Relaxed structures from a DFT study of Ga on Si's site next to interstitial C in SiC (P63mc); 4H polytype

They can include metastable forms, forms that only their symmetry keeps from distorting, and reference structures, such as a clean host or a free molecule. Many lattices were held, and may come from another functional. Learned potentials proposed many of the starting structures, and made any amorphous part.

A supercell with the defect (49 C, 1 Ga and 47 Si atoms, charge -1), relaxed in r2SCAN:
97
Lattice="9.2337 5.3311 0 -9.2337 5.3311 0 0 5.3311 10.0772" pbc="T T T"
Si 1.453 2.668 0.003
Ga 6.156 5.494 0.04
Si 1.625 7.999 0.002
Si 4.37 2.633 0.062
Si -1.291 7.964 0.065
C -1.545 2.664 1.889
C 1.521 2.659 1.897
C -6.16 5.329 1.89
C -3.078 5.337 1.882
C 0.004 5.329 1.89
C 3.077 5.326 1.888
C -4.646 7.991 1.919
C -1.508 7.991 1.921
C 1.556 7.99 1.896
C 4.622 7.995 1.889
C 0 10.657 1.888
C 6.155 5.315 2
Si -0.007 1.769 2.522
Si -4.616 4.441 2.517
Si -1.538 4.441 2.517
Si 1.54 4.435 2.523
Si 4.613 4.445 2.54
Si -6.177 7.096 2.545
Si -3.077 7.114 2.504
Si 0.024 7.096 2.545
Si 3.086 7.1 2.521
Si 6.156 7.099 2.539
Si -1.534 9.776 2.54
Si 1.539 9.767 2.522
C -1.538 4.442 4.405
C 1.54 4.434 4.415
C -6.161 7.097 4.427
C -3.076 7.123 4.392
C 0.009 7.098 4.429
C 3.074 7.099 4.404
C 6.157 7.111 4.417
C -4.627 9.77 4.431
C -1.527 9.77 4.432
C 1.54 9.764 4.415
C 4.619 9.772 4.405
C 0.007 12.429 4.404
Si 0.001 5.321 5.046
Si 3.073 5.33 5.047
Si -3.077 5.352 5.018
Si -7.697 7.99 5.046
Si -4.619 7.998 5.042
Si -1.535 7.998 5.042
Si 1.543 7.989 5.047
Si 4.611 7.986 5.024
Si 7.701 7.986 5.024
Si -3.077 10.664 5.043
Si 0.005 10.66 5.047
Si 3.078 10.651 5.045
C 0 5.321 6.926
C -4.619 8.005 6.919
C -1.537 8.005 6.919
C 1.535 7.997 6.928
C 4.608 7.978 6.878
C -6.164 10.666 6.931
C -3.079 10.663 6.935
C 0.005 10.667 6.931
C 3.076 10.652 6.926
C 6.155 10.725 6.879
C -1.534 13.31 6.878
C 1.542 13.327 6.927
Si 6.156 8.97 7.48
Si -4.621 11.567 7.543
Si -1.539 11.568 7.544
Si -1.53 6.223 7.555
Si 1.532 6.223 7.56
Si -6.153 8.893 7.554
Si -3.079 8.888 7.554
Si -0.005 8.893 7.555
Si 3.085 8.879 7.57
Si 1.543 11.554 7.56
Si 4.605 11.555 7.554
Si -0.011 14.21 7.57
C 5.483 9.004 9.22
C 6.828 9.005 9.227
C -1.426 6.304 9.414
C -6.12 8.917 9.45
C 4.501 11.635 9.415
C 1.547 6.234 9.456
C -3.078 8.907 9.451
C -0.035 8.916 9.45
C 2.916 8.889 9.466
C -4.635 11.563 9.451
C -1.522 11.564 9.451
C 1.53 11.563 9.455
C 0.162 14.22 9.464
Si -4.618 8.026 10.068
Si -1.538 8.026 10.069
Si -9.209 10.668 10.066
Si -6.162 10.67 10.072
Si -3.077 10.693 10.07
Si 0.008 10.669 10.072
Si 3.054 10.668 10.067

A supercell with the defect (49 C, 1 Ga and 47 Si atoms, charge -1), relaxed in HSE06:
97
Lattice="9.2337 5.3311 0 -9.2337 5.3311 0 0 5.3311 10.0772" pbc="T T T"
Si 1.453 2.668 0.003
Ga 6.156 5.499 0.041
Si 1.625 7.999 0.002
Si 4.371 2.632 0.063
Si -1.291 7.964 0.066
C -1.545 2.664 1.889
C 1.521 2.659 1.897
C -6.16 5.33 1.89
C -3.078 5.337 1.883
C 0.004 5.329 1.891
C 3.077 5.326 1.889
C -4.646 7.991 1.92
C -1.508 7.991 1.923
C 1.556 7.99 1.896
C 4.622 7.995 1.889
C 0.001 10.657 1.889
C 6.155 5.315 2.001
Si -0.007 1.769 2.521
Si -4.616 4.441 2.516
Si -1.538 4.441 2.516
Si 1.54 4.435 2.523
Si 4.613 4.445 2.541
Si -6.177 7.096 2.545
Si -3.077 7.114 2.505
Si 0.024 7.096 2.546
Si 3.086 7.1 2.52
Si 6.156 7.099 2.539
Si -1.534 9.776 2.542
Si 1.539 9.767 2.522
C -1.538 4.442 4.405
C 1.54 4.434 4.416
C -6.161 7.097 4.428
C -3.077 7.123 4.392
C 0.009 7.098 4.43
C 3.073 7.099 4.403
C 6.157 7.111 4.417
C -4.627 9.77 4.432
C -1.527 9.77 4.433
C 1.54 9.764 4.416
C 4.619 9.772 4.405
C 0.007 12.429 4.404
Si 0.001 5.32 5.046
Si 3.073 5.33 5.047
Si -3.077 5.352 5.016
Si -7.697 7.99 5.047
Si -4.619 7.998 5.042
Si -1.535 7.998 5.042
Si 1.543 7.99 5.047
Si 4.61 7.986 5.022
Si 7.701 7.986 5.022
Si -3.078 10.664 5.042
Si 0.006 10.66 5.047
Si 3.078 10.651 5.045
C 0 5.321 6.927
C -4.619 8.004 6.92
C -1.537 8.004 6.92
C 1.537 7.997 6.929
C 4.609 7.977 6.875
C -6.164 10.666 6.931
C -3.079 10.662 6.935
C 0.005 10.667 6.932
C 3.076 10.652 6.926
C 6.155 10.726 6.877
C -1.535 13.31 6.876
C 1.54 13.328 6.928
Si 6.155 8.97 7.472
Si -4.621 11.567 7.544
Si -1.539 11.568 7.544
Si -1.53 6.222 7.556
Si 1.532 6.223 7.56
Si -6.154 8.892 7.555
Si -3.079 8.887 7.554
Si -0.004 8.892 7.555
Si 3.089 8.879 7.571
Si 1.543 11.554 7.56
Si 4.605 11.554 7.556
Si -0.015 14.21 7.571
C 5.484 9.004 9.215
C 6.827 9.004 9.221
C -1.426 6.305 9.415
C -6.121 8.919 9.45
C 4.501 11.635 9.416
C 1.547 6.234 9.456
C -3.078 8.907 9.451
C -0.034 8.917 9.45
C 2.918 8.888 9.467
C -4.635 11.563 9.451
C -1.522 11.564 9.452
C 1.53 11.564 9.455
C 0.16 14.219 9.465
Si -4.619 8.027 10.067
Si -1.536 8.026 10.068
Si -9.21 10.668 10.065
Si -6.162 10.67 10.072
Si -3.077 10.692 10.069
Si 0.008 10.669 10.072
Si 3.054 10.668 10.067

A supercell with the defect (49 C, 1 Ga and 47 Si atoms, charge -1), relaxed in PBEsol:
97
Lattice="9.2337 5.3311 0 -9.2337 5.3311 0 0 5.3311 10.0772" pbc="T T T"
Si 1.449 2.666 0.005
Ga 6.156 5.5 0.048
Si 1.629 7.997 0.003
Si 4.37 2.635 0.062
Si -1.29 7.966 0.066
C -1.546 2.664 1.889
C 1.521 2.659 1.897
C -6.159 5.33 1.89
C -3.078 5.337 1.882
C 0.004 5.329 1.89
C 3.077 5.325 1.889
C -4.644 7.992 1.92
C -1.509 7.991 1.923
C 1.555 7.99 1.896
C 4.622 7.995 1.889
C 0 10.656 1.888
C 6.155 5.314 1.999
Si -0.008 1.768 2.522
Si -4.616 4.441 2.516
Si -1.538 4.441 2.516
Si 1.54 4.435 2.523
Si 4.612 4.444 2.542
Si -6.177 7.096 2.545
Si -3.077 7.114 2.504
Si 0.025 7.096 2.546
Si 3.086 7.099 2.521
Si 6.156 7.1 2.539
Si -1.533 9.775 2.542
Si 1.539 9.767 2.522
C -1.537 4.441 4.404
C 1.541 4.433 4.415
C -6.161 7.096 4.428
C -3.076 7.124 4.39
C 0.01 7.097 4.43
C 3.074 7.098 4.403
C 6.157 7.11 4.418
C -4.627 9.769 4.433
C -1.526 9.769 4.433
C 1.54 9.763 4.415
C 4.619 9.771 4.404
C 0.008 12.428 4.404
Si 0.002 5.32 5.047
Si 3.073 5.33 5.048
Si -3.077 5.353 5.013
Si -7.697 7.99 5.048
Si -4.619 7.996 5.043
Si -1.535 7.996 5.043
Si 1.543 7.989 5.048
Si 4.61 7.985 5.021
Si 7.701 7.986 5.021
Si 3.079 10.65 5.045
Si -3.077 10.663 5.043
Si 0.006 10.66 5.048
C 0 5.32 6.927
C -4.619 8.002 6.92
C -1.537 8.002 6.921
C 1.538 7.997 6.929
C 4.609 7.976 6.879
C -6.164 10.666 6.932
C -3.079 10.66 6.935
C 0.005 10.666 6.933
C 3.076 10.651 6.926
C 6.155 10.726 6.873
C -1.537 13.309 6.879
C 1.538 13.328 6.929
Si 6.155 8.967 7.46
Si -4.621 11.565 7.543
Si -1.54 11.566 7.544
Si -1.532 6.218 7.555
Si 1.531 6.223 7.56
Si -6.155 8.891 7.555
Si -3.079 8.884 7.554
Si -0.004 8.891 7.555
Si 3.09 8.88 7.573
Si 4.606 11.55 7.554
Si 1.543 11.554 7.56
Si -0.017 14.211 7.573
C 5.48 9.026 9.215
C 6.832 9.026 9.224
C -1.43 6.302 9.416
C -6.118 8.919 9.449
C -0.038 8.917 9.45
C -4.631 11.566 9.449
C -1.524 11.567 9.45
C 4.505 11.633 9.417
C 1.546 6.235 9.455
C -3.078 8.908 9.452
C 2.914 8.89 9.466
C 1.532 11.564 9.454
C 0.164 14.22 9.463
Si -4.616 8.028 10.069
Si -1.54 8.027 10.07
Si -9.211 10.666 10.066
Si -6.161 10.673 10.071
Si -3.077 10.693 10.069
Si 0.007 10.671 10.072
Si 3.056 10.666 10.068

A supercell with the defect (49 C, 1 Ga and 47 Si atoms, charge -1), relaxed in RPBE:
97
Lattice="9.2337 5.3311 0 -9.2337 5.3311 0 0 5.3311 10.0772" pbc="T T T"
Si 1.449 2.666 0.005
Ga 6.156 5.504 0.049
Si 1.629 7.997 0.003
Si 4.368 2.633 0.063
Si -1.288 7.964 0.067
C -1.546 2.664 1.889
C 1.521 2.659 1.897
C -6.159 5.33 1.89
C -3.078 5.337 1.882
C 0.004 5.329 1.89
C 3.077 5.325 1.889
C -4.644 7.991 1.92
C -1.51 7.991 1.923
C 1.556 7.99 1.896
C 4.622 7.995 1.889
C 0 10.656 1.888
C 6.155 5.314 2.008
Si -0.008 1.768 2.522
Si -4.616 4.441 2.516
Si -1.538 4.441 2.516
Si 1.54 4.435 2.523
Si 4.612 4.444 2.543
Si -6.177 7.096 2.545
Si -3.077 7.114 2.504
Si 0.024 7.096 2.546
Si 3.086 7.099 2.521
Si 6.156 7.1 2.541
Si -1.532 9.775 2.544
Si 1.539 9.767 2.523
C -1.537 4.441 4.404
C 1.541 4.433 4.415
C -6.161 7.096 4.428
C -3.076 7.124 4.39
C 0.009 7.097 4.429
C 3.073 7.098 4.403
C 6.157 7.111 4.419
C -4.627 9.769 4.433
C -1.526 9.769 4.434
C 1.54 9.763 4.415
C 4.619 9.772 4.404
C 0.007 12.428 4.404
Si 0.002 5.32 5.046
Si 3.073 5.33 5.048
Si -3.077 5.353 5.013
Si -7.697 7.99 5.047
Si -4.619 7.997 5.042
Si -1.535 7.996 5.043
Si 1.543 7.989 5.048
Si 4.61 7.985 5.021
Si 7.702 7.986 5.021
Si 3.078 10.65 5.044
Si -3.077 10.663 5.043
Si 0.006 10.66 5.048
C 0 5.319 6.926
C -4.619 8.003 6.92
C -1.537 8.003 6.92
C 1.537 7.997 6.929
C 4.609 7.976 6.877
C -6.164 10.666 6.932
C -3.079 10.66 6.936
C 0.005 10.666 6.932
C 3.075 10.65 6.925
C 6.155 10.727 6.873
C -1.536 13.309 6.877
C 1.539 13.328 6.929
Si 6.155 8.968 7.463
Si -4.621 11.565 7.543
Si -1.54 11.566 7.544
Si -1.53 6.219 7.554
Si 1.531 6.223 7.56
Si -6.155 8.891 7.555
Si -3.079 8.885 7.554
Si -0.004 8.892 7.555
Si 3.09 8.879 7.573
Si 1.543 11.554 7.56
Si 4.605 11.551 7.553
Si -0.017 14.21 7.573
C 5.478 9.017 9.214
C 6.833 9.017 9.222
C -1.423 6.306 9.413
C -6.118 8.92 9.448
C -0.037 8.918 9.449
C -4.631 11.565 9.449
C -1.524 11.566 9.45
C 4.498 11.637 9.414
C 1.547 6.235 9.455
C -3.078 8.908 9.451
C 2.913 8.89 9.466
C 1.53 11.564 9.454
C 0.165 14.22 9.463
Si -4.617 8.029 10.069
Si -1.538 8.029 10.069
Si -9.209 10.666 10.066
Si -6.161 10.673 10.072
Si -3.077 10.693 10.069
Si 0.007 10.671 10.072
Si 3.054 10.666 10.068
